Relaxed point defects in Ta3O6N (Cm)

Each is one defect in a periodic cell, named by the atoms that it adds and removes. Nearby atoms may have rearranged, and its site needn't be the most stable one. Unless it was free, the lattice is the bulk crystal's, which may come from another functional.

Si in place of one N atom (N8O54SiTa27, charge -1), loosely relaxed in r2SCAN:
90
Lattice="0 11.564 0 -10.3618 5.782 0.0003 -5.9618 0 10.3267" pbc="T T T"
O -5.845 3.842 0.018
Ta -3.892 3.866 0.004
Ta -7.749 7.707 0.039
Ta -3.926 7.704 0.011
Ta -7.752 11.558 0.089
Ta -10.363 13.516 0.068
Ta -7.696 15.421 0.051
O -9.932 15.376 0.2
O -3.684 3.896 1.837
O -10.505 5.814 1.831
O -3.694 7.744 1.848
O -3.771 11.561 1.839
O -7.845 3.87 1.898
O -7.913 7.719 1.881
O -10.462 9.662 1.902
O -7.933 11.57 1.915
O -10.543 13.433 1.941
O -5.878 3.894 3.731
Ta -10.453 5.799 3.701
O -5.886 7.746 3.707
O -3.941 1.969 3.774
Ta -7.707 3.869 3.836
Ta -3.893 3.891 3.84
O -8.216 5.797 3.805
O -3.933 5.819 3.831
O -9.929 7.73 3.847
Ta -7.712 7.724 3.835
Ta -10.458 9.653 3.834
O -5.887 11.593 3.773
O -8.232 13.516 3.805
O -9.94 15.428 3.819
O -12.277 5.8 3.915
Ta -3.892 7.751 3.867
O -8.22 9.649 3.866
O -12.287 9.656 3.947
O -3.936 9.666 3.884
O -9.957 11.577 3.896
Ta -7.712 11.587 3.908
Ta -3.881 11.612 3.85
Ta -10.457 13.509 3.865
O -12.288 13.518 4.041
O -7.705 3.873 5.781
O -4.001 3.869 5.842
O -10.269 5.776 5.761
O -7.691 7.682 5.79
O -10.368 9.627 5.817
O -7.802 11.672 5.796
O -3.88 11.718 5.827
O -10.228 13.536 5.828
O -4.038 7.703 5.88
Ta -7.716 3.844 7.646
Ta -10.373 5.773 7.585
Ta -14.163 5.791 7.679
Ta -7.788 7.737 7.65
Ta -14.317 9.639 7.69
Ta -10.475 9.638 7.658
O -8.378 9.584 7.723
Ta -7.802 11.545 7.703
Ta -14.185 13.504 7.718
Ta -10.372 13.499 7.664
O -8.107 5.808 7.76
O -12.216 13.381 7.789
O -8.154 13.524 7.781
O -12.187 5.748 7.854
O -12.31 9.663 7.899
Si -5.843 10.159 7.914
N -9.883 3.866 8.092
N -5.876 3.868 8.146
N -9.911 7.69 8.085
N -5.875 8.326 8.128
N -9.941 11.554 8.101
O -14.119 7.723 8.167
O -14.188 11.593 8.156
O -13.759 15.358 8.227
O -7.872 3.846 9.903
O -9.957 5.787 9.936
O -7.864 7.701 9.874
O -10.008 9.627 9.924
O -7.933 11.597 9.931
O -9.996 13.5 9.902
N -14.201 5.782 9.973
N -14.228 9.644 10.015
N -14.237 13.481 10.004
Ta -5.961 11.518 10.146
O -15.962 7.716 10.261
O -11.848 7.698 10.304
Ta -16.317 9.616 10.325
O -15.995 11.577 10.269
O -11.874 11.571 10.307
Ta -9.886 11.565 10.321

Si in place of one N atom (N8O54SiTa27, charge +1), loosely relaxed in r2SCAN:
90
Lattice="0 11.564 0 -10.3618 5.782 0.0003 -5.9618 0 10.3267" pbc="T T T"
O -10.028 7.733 0.027
Ta -10.366 9.635 0.023
O -10.051 11.556 0.032
Ta -10.297 13.492 0.007
Ta -7.663 11.589 0.051
O -3.773 3.858 1.82
Si -8.477 5.739 1.837
O -3.742 7.703 1.829
O -3.676 11.558 1.791
O -7.906 4.154 1.908
O -7.855 7.31 1.867
O -10.469 9.608 1.931
O -7.911 11.578 1.883
O -10.433 13.526 1.921
O -10.144 5.785 1.971
O -5.901 3.746 3.726
O -8.201 5.767 3.661
O -5.899 7.809 3.702
O -5.895 11.555 3.663
O -3.905 1.921 3.828
Ta -3.906 3.857 3.795
O -4.02 5.775 3.82
Ta -3.903 7.715 3.826
Ta -10.487 9.631 3.849
O -8.211 9.616 3.756
O -3.898 9.629 3.827
Ta -7.72 11.548 3.828
Ta -3.943 11.568 3.751
Ta -10.483 13.476 3.833
O -8.217 13.481 3.793
O -12.298 5.766 3.877
O -9.921 7.694 3.903
O -9.941 11.553 3.871
O -9.936 15.423 3.915
Ta -7.696 3.752 3.983
Ta -10.514 5.772 3.963
Ta -7.695 7.777 3.966
O -12.307 9.646 3.981
O -12.303 13.431 3.96
O -7.706 3.942 5.826
O -4.049 3.869 5.833
O -7.688 7.618 5.808
O -4.04 7.668 5.832
O -10.248 9.622 5.805
O -3.988 11.545 5.754
O -7.71 11.553 5.754
O -10.264 13.508 5.797
O -10.289 5.793 5.853
Ta -14.243 5.776 7.596
Ta -10.426 13.492 7.639
Ta -10.418 5.797 7.73
O -8.172 5.784 7.742
Ta -10.428 9.643 7.65
O -8.125 9.632 7.678
Ta -14.298 9.661 7.657
Ta -7.726 11.566 7.654
Ta -14.282 13.451 7.668
O -8.156 13.507 7.669
Ta -7.732 3.856 7.771
Ta -7.721 7.707 7.755
O -12.259 9.648 7.804
O -12.257 13.468 7.803
O -12.255 5.805 7.917
N -5.813 11.631 8.018
N -9.935 3.859 8.109
O -14.02 7.716 8.147
N -9.909 7.724 8.092
N -9.886 11.57 8.056
O -14.034 15.405 8.08
N -5.862 3.825 8.178
N -5.854 7.735 8.165
O -14.106 11.551 8.176
O -7.802 11.578 9.818
O -7.899 3.863 9.883
O -9.984 5.802 9.884
O -7.883 7.685 9.874
O -9.959 9.644 9.872
O -10.001 13.5 9.884
Ta -15.969 5.787 10.044
N -14.202 9.642 10.041
N -14.197 13.509 10
Ta -13.871 15.527 10.146
Ta -13.735 7.742 10.179
Ta -10.032 3.859 10.306
O -11.954 3.993 10.275
O -11.878 7.692 10.273
Ta -9.893 7.726 10.32
O -11.796 11.563 10.284
Ta -9.738 11.578 10.265
O -16.088 15.409 10.312

Si in place of one N atom (N8O54SiTa27, charge +3), loosely relaxed in r2SCAN:
90
Lattice="0 11.564 0 -10.3618 5.782 0.0003 -5.9618 0 10.3267" pbc="T T T"
Ta -10.314 9.617 0.006
Ta -7.713 11.493 0.002
O -10.007 11.56 0.01
Ta -10.359 13.485 0.014
O -3.725 3.852 1.82
O -7.884 4.295 1.828
Si -8.478 5.878 1.834
O -3.74 7.716 1.816
O -7.93 11.546 1.838
O -3.688 11.576 1.777
O -7.942 7.481 1.913
O -10.454 9.548 1.893
O -10.463 13.575 1.896
O -10.151 5.806 1.955
O -8.206 5.818 3.632
O -5.896 11.596 3.636
O -5.904 3.78 3.651
O -5.895 7.845 3.691
Ta -3.936 11.565 3.739
O -8.212 13.522 3.719
O -3.914 1.94 3.827
Ta -3.909 3.854 3.827
O -4.026 5.797 3.806
Ta -3.905 7.712 3.808
Ta -10.491 9.669 3.835
O -8.223 9.668 3.779
O -3.912 9.651 3.815
O -9.953 11.591 3.821
Ta -7.717 11.59 3.752
Ta -10.489 13.521 3.844
Ta -7.694 3.794 3.921
O -12.296 5.802 3.877
O -9.939 7.723 3.925
Ta -7.686 7.84 3.945
O -9.922 15.451 3.886
Ta -10.513 5.817 3.984
O -12.306 9.693 3.951
O -12.303 13.483 3.966
O -7.712 11.579 5.709
O -7.675 3.948 5.775
O -4.056 3.897 5.827
O -7.679 7.638 5.807
O -4.06 7.702 5.83
O -10.273 9.644 5.794
O -3.987 11.572 5.751
O -10.246 13.506 5.793
O -10.256 5.769 5.858
Ta -14.28 5.782 7.577
Ta -10.44 9.619 7.635
Ta -7.773 11.554 7.551
Ta -14.304 13.466 7.646
Ta -10.437 13.5 7.637
Ta -7.719 3.853 7.695
Ta -10.431 5.767 7.73
Ta -7.727 7.698 7.712
Ta -14.301 9.646 7.656
O -8.159 9.623 7.684
O -8.134 13.49 7.681
O -12.269 5.763 7.848
O -8.146 5.777 7.756
O -12.27 9.628 7.823
O -12.27 13.497 7.805
N -9.888 3.842 8.083
O -14.094 7.693 8.066
N -9.898 7.701 8.095
N -5.868 11.514 8.09
N -9.873 11.558 8.056
N -5.86 3.84 8.172
N -5.856 7.752 8.199
O -14.103 11.571 8.179
O -14.061 15.43 8.161
O -7.862 3.818 9.885
O -9.958 5.761 9.883
O -7.877 7.713 9.91
O -10.037 9.614 9.886
O -7.868 11.531 9.902
O -10.008 13.48 9.873
N -14.204 9.56 10.022
Ta -13.755 7.522 10.141
Ta -5.958 11.543 10.088
N -14.175 13.508 10.065
O -15.924 7.647 10.244
Ta -13.689 15.385 10.168
Ta -9.853 3.833 10.324
O -11.854 3.893 10.254
O -11.903 7.525 10.269
Ta -9.927 7.701 10.318
O -11.838 11.531 10.264
Ta -9.886 11.553 10.274
O -15.864 15.456 10.313

Si in place of one N atom (N8O54SiTa27, charge +2, atomic moments summing to 0.8 μB), loosely relaxed in r2SCAN:
90
Lattice="0 11.564 0 -10.3618 5.782 0.0003 -5.9618 0 10.3267" pbc="T T T"
O -9.954 7.728 0.011
Ta -10.377 9.647 0.033
O -10.006 11.558 0.031
Ta -7.652 11.613 0.03
Ta -10.322 13.486 0.023
O -3.757 3.859 1.822
Si -8.506 5.715 1.849
O -7.875 7.277 1.846
O -3.719 7.709 1.83
O -3.664 11.559 1.791
O -7.925 4.14 1.91
O -10.475 9.589 1.925
O -7.913 11.581 1.863
O -10.456 13.539 1.919
O -10.16 5.771 1.98
O -5.905 3.736 3.706
O -8.213 5.759 3.657
O -5.907 7.81 3.668
O -8.214 9.609 3.74
O -5.898 11.554 3.652
Ta -3.942 11.571 3.746
O -3.913 1.923 3.827
Ta -3.911 3.861 3.804
O -4.035 5.776 3.817
Ta -3.909 7.718 3.825
O -3.911 9.629 3.83
Ta -7.722 11.542 3.795
Ta -10.493 13.474 3.85
O -8.221 13.474 3.787
O -12.301 5.763 3.893
O -9.928 7.692 3.906
Ta -7.698 7.77 3.941
Ta -10.494 9.626 3.86
O -9.946 11.549 3.855
O -9.943 15.412 3.93
Ta -7.698 3.742 3.966
Ta -10.516 5.766 3.98
O -12.311 9.652 3.984
O -12.31 13.425 3.973
O -7.718 11.55 5.735
O -7.69 3.944 5.819
O -4.062 3.873 5.837
O -7.673 7.611 5.791
O -4.057 7.667 5.833
O -10.248 9.626 5.808
O -3.984 11.553 5.751
O -10.264 13.492 5.805
O -10.279 5.793 5.867
Ta -14.256 5.779 7.582
Ta -7.746 11.566 7.611
Ta -10.433 13.496 7.648
Ta -7.73 3.858 7.741
Ta -10.425 5.797 7.74
Ta -7.718 7.704 7.719
Ta -10.432 9.64 7.655
O -8.126 9.631 7.678
Ta -14.303 9.667 7.656
Ta -14.296 13.46 7.664
O -8.156 13.507 7.676
O -8.163 5.785 7.759
O -12.264 9.644 7.809
O -12.263 13.475 7.813
O -12.263 5.806 7.921
N -5.831 11.627 8.032
N -9.918 3.861 8.109
N -9.898 7.724 8.095
N -9.876 11.57 8.06
O -14.05 15.414 8.08
N -5.859 3.838 8.196
O -14.031 7.713 8.162
N -5.858 7.716 8.174
O -14.09 11.556 8.191
O -7.803 11.571 9.841
O -7.89 3.856 9.902
O -9.975 5.804 9.888
O -7.868 7.698 9.882
O -9.965 9.646 9.874
O -10.003 13.504 9.886
N -14.203 13.53 10.021
Ta -16.085 5.795 10.051
N -14.184 9.642 10.061
Ta -13.822 15.534 10.147
Ta -13.705 7.769 10.178
Ta -9.99 3.86 10.316
O -11.933 3.999 10.28
O -11.859 7.707 10.284
Ta -9.875 7.734 10.325
O -11.785 11.572 10.286
Ta -9.753 11.579 10.272
O -16.007 15.413 10.287

Si in place of one N atom (N8O54SiTa27, atomic moments summing to 0.8 μB), loosely relaxed in r2SCAN:
90
Lattice="0 11.564 0 -10.3618 5.782 0.0003 -5.9618 0 10.3267" pbc="T T T"
Ta -3.892 3.821 0.006
Ta -7.686 7.71 0.02
O -5.861 7.683 0.024
Ta -3.859 7.682 0.023
Ta -3.921 11.54 0.029
Ta -10.356 13.46 0.037
Ta -10.351 9.666 0.072
Ta -7.754 11.57 0.064
Ta -10.411 17.238 0.137
O -3.715 3.808 1.832
O -7.933 3.865 1.829
O -8.03 7.66 1.846
O -3.674 7.688 1.847
O -10.432 9.507 1.901
O -7.956 11.55 1.897
O -3.739 11.567 1.862
O -10.451 13.454 1.92
O -10.532 5.876 1.964
O -5.885 7.689 3.63
O -5.881 3.833 3.722
O -5.887 11.556 3.683
Ta -7.719 3.825 3.764
Ta -3.89 3.831 3.847
O -8.23 5.749 3.813
O -3.91 5.759 3.793
Ta -7.714 7.673 3.78
O -8.209 9.604 3.821
O -3.901 9.614 3.808
Ta -7.71 11.533 3.844
O -8.217 13.464 3.832
O -3.896 1.908 3.86
O -9.943 7.678 3.93
Ta -3.9 7.683 3.861
Ta -10.434 9.601 3.905
O -9.94 11.529 3.876
Ta -3.908 11.536 3.861
Ta -10.449 13.461 3.883
O -9.958 15.397 3.859
Ta -10.459 5.758 3.958
O -12.263 9.612 3.963
O -12.278 13.451 4.021
O -12.294 5.745 4.084
O -7.687 7.664 5.75
O -7.77 3.822 5.758
O -3.936 3.894 5.839
O -4.084 7.698 5.831
O -10.208 9.62 5.843
O -7.643 11.501 5.828
O -10.211 5.747 5.88
O -4.188 11.514 5.853
O -10.208 13.453 5.852
Ta -7.801 3.899 7.589
Ta -7.756 7.647 7.598
Ta -10.461 5.753 7.722
Ta -14.326 5.864 7.676
Ta -10.347 9.597 7.693
Ta -14.138 9.714 7.677
Ta -7.822 11.421 7.682
Ta -14.401 13.535 7.693
Ta -10.513 13.463 7.683
O -8.09 5.747 7.815
O -12.312 5.762 7.754
O -8.077 9.558 7.841
O -12.172 9.749 7.833
O -12.307 13.492 7.801
O -7.667 1.86 7.902
N -5.808 3.575 8.029
N -9.85 3.779 8.063
N -9.917 7.666 8.091
N -9.824 11.586 8.087
O -14.215 15.445 8.129
Si -5.918 1.801 8.159
N -5.916 7.68 8.154
O -13.857 7.802 8.194
O -14.159 11.582 8.155
O -5.792 1.87 9.925
O -7.86 3.857 9.896
O -9.972 5.745 9.897
N -14.34 5.805 9.91
O -7.884 7.665 9.927
O -9.964 9.614 9.911
O -9.959 13.466 9.89
N -14.23 9.621 10.001
O -7.9 11.491 9.968
N -14.229 13.497 9.968
O -11.855 3.859 10.228
O -16.058 11.529 10.239
O -11.864 11.566 10.304
O -16.077 15.396 10.263
Ta -13.709 15.421 10.296
